Relaxed structures: Fm-3m NaBr(100) on R-3m CuAlO2(01-12)

2 cells of NaBr(100) on 2 of CuAlO2(01-12), with [010] along [2-1-10]; the film is strained by −0.2% and −3.8% in the plane and +1.0% along its normal. The learned potential PET-MAD placed the film on the substrate, for up to three pairs of terminations. DFT then relaxed up to 6 Å on each side of the interface, with the rest of the substrate held and the rest of the film rigid, and the same atoms of each slab alone.

The interface (16 Al, 14 Br, 16 Cu, 14 Na and 32 O atoms), relaxed in r2SCAN+rVV10:
92
Lattice="5.6686 0 0 0 5.8806 0 0 0 51.84" pbc="T T F"
O 1.416 2.818 6.82
O 4.25 2.818 6.82
Cu 1.417 1.032 7.308
Cu 4.252 1.032 7.308
Al 2.834 3.791 7.384
Al 5.668 3.791 7.384
O 1.416 5.087 7.729
O 4.251 5.087 7.729
O 2.833 3.541 9.217
O 5.668 3.541 9.217
Cu 0.001 1.752 9.689
Cu 2.835 1.752 9.689
Al 1.416 4.711 9.659
Al 4.25 4.711 9.659
O 0 5.853 10.167
O 2.834 5.853 10.167
O 1.417 4.255 11.515
O 4.251 4.255 11.515
Cu 1.417 2.466 12.025
Cu 4.252 2.466 12.025
Al 0 5.406 12.025
Al 2.834 5.406 12.025
O 1.417 0.677 12.543
O 4.252 0.677 12.543
O 0 4.937 13.864
O 2.834 4.937 13.864
Al 1.417 0.208 14.382
Al 4.252 0.208 14.382
Cu 0 3.148 14.382
Cu 2.834 3.148 14.382
O 0 1.36 14.9
O 2.834 1.36 14.9
O 1.417 5.62 16.222
O 4.252 5.62 16.222
Al 0 0.891 16.74
Al 2.834 0.891 16.74
Cu 1.417 3.832 16.74
Cu 4.252 3.832 16.74
O 1.417 2.043 17.258
O 4.252 2.043 17.258
O 0 0.422 18.579
O 2.834 0.422 18.579
Al 1.417 1.574 19.098
Al 4.252 1.574 19.098
Cu 0 4.515 19.098
Cu 2.834 4.515 19.098
O 2.837 2.726 19.611
O 5.666 2.726 19.611
O 1.418 1.125 20.947
O 4.252 1.111 20.952
Cu 1.417 5.225 21.42
Al 2.838 2.262 21.462
Al 5.666 2.262 21.462
Cu 4.252 5.208 21.451
O 1.417 3.44 21.903
O 4.252 3.416 21.939
O 0.023 1.857 23.36
O 2.811 1.857 23.36
Al 1.417 3.181 23.716
Cu 0.022 0.027 23.768
Cu 2.812 0.028 23.767
Al 4.251 3.068 23.79
O 2.852 4.131 24.311
O 5.651 4.13 24.31
Na 4.244 4.801 26.447
Br 4.245 1.888 26.459
Na 1.409 1.961 27.299
Br 1.409 4.929 27.278
Br 1.405 1.98 30.131
Na 4.239 1.967 30.146
Na 1.405 4.92 30.137
Br 4.239 4.908 30.074
Na 1.404 1.972 33.092
Br 4.238 1.972 33.092
Br 1.404 4.913 33.092
Na 4.238 4.913 33.092
Br 1.404 1.972 36.066
Na 4.238 1.972 36.066
Na 1.404 4.913 36.066
Br 4.238 4.913 36.066
Na 1.404 1.972 39.04
Br 4.238 1.972 39.04
Br 1.404 4.913 39.04
Na 4.238 4.913 39.04
Br 1.411 1.971 41.994
Na 4.248 1.977 42.032
Na 1.414 4.917 42.032
Br 4.245 4.912 41.994
Na 1.41 1.972 44.911
Na 4.244 4.913 44.911
Br 4.244 1.97 45.056
Br 1.41 4.91 45.056

The strained slab of Fm-3m NaBr(100) alone (14 Br and 14 Na atoms), relaxed in r2SCAN+rVV10:
28
Lattice="5.6686 0 0 0 5.8806 0 0 0 32" pbc="T T F"
Br 4.24 1.968 7.018
Br 1.405 4.911 7.016
Na 1.406 1.976 7.159
Na 4.241 4.907 7.166
Na 4.239 1.965 10.028
Na 1.412 4.915 10.017
Br 1.402 1.97 10.066
Br 4.237 4.906 10.069
Na 1.395 1.969 13.02
Br 4.229 1.969 13.02
Br 1.395 4.91 13.02
Na 4.229 4.91 13.02
Br 1.395 1.969 15.994
Na 4.229 1.969 15.994
Na 1.395 4.91 15.994
Br 4.229 4.91 15.994
Na 1.395 1.969 18.968
Br 4.229 1.969 18.968
Br 1.395 4.91 18.968
Na 4.229 4.91 18.968
Br 1.402 1.968 21.922
Br 4.236 4.908 21.922
Na 4.24 1.974 21.96
Na 1.405 4.914 21.96
Na 1.401 1.969 24.839
Na 4.235 4.909 24.839
Br 4.236 1.967 24.983
Br 1.401 4.907 24.983
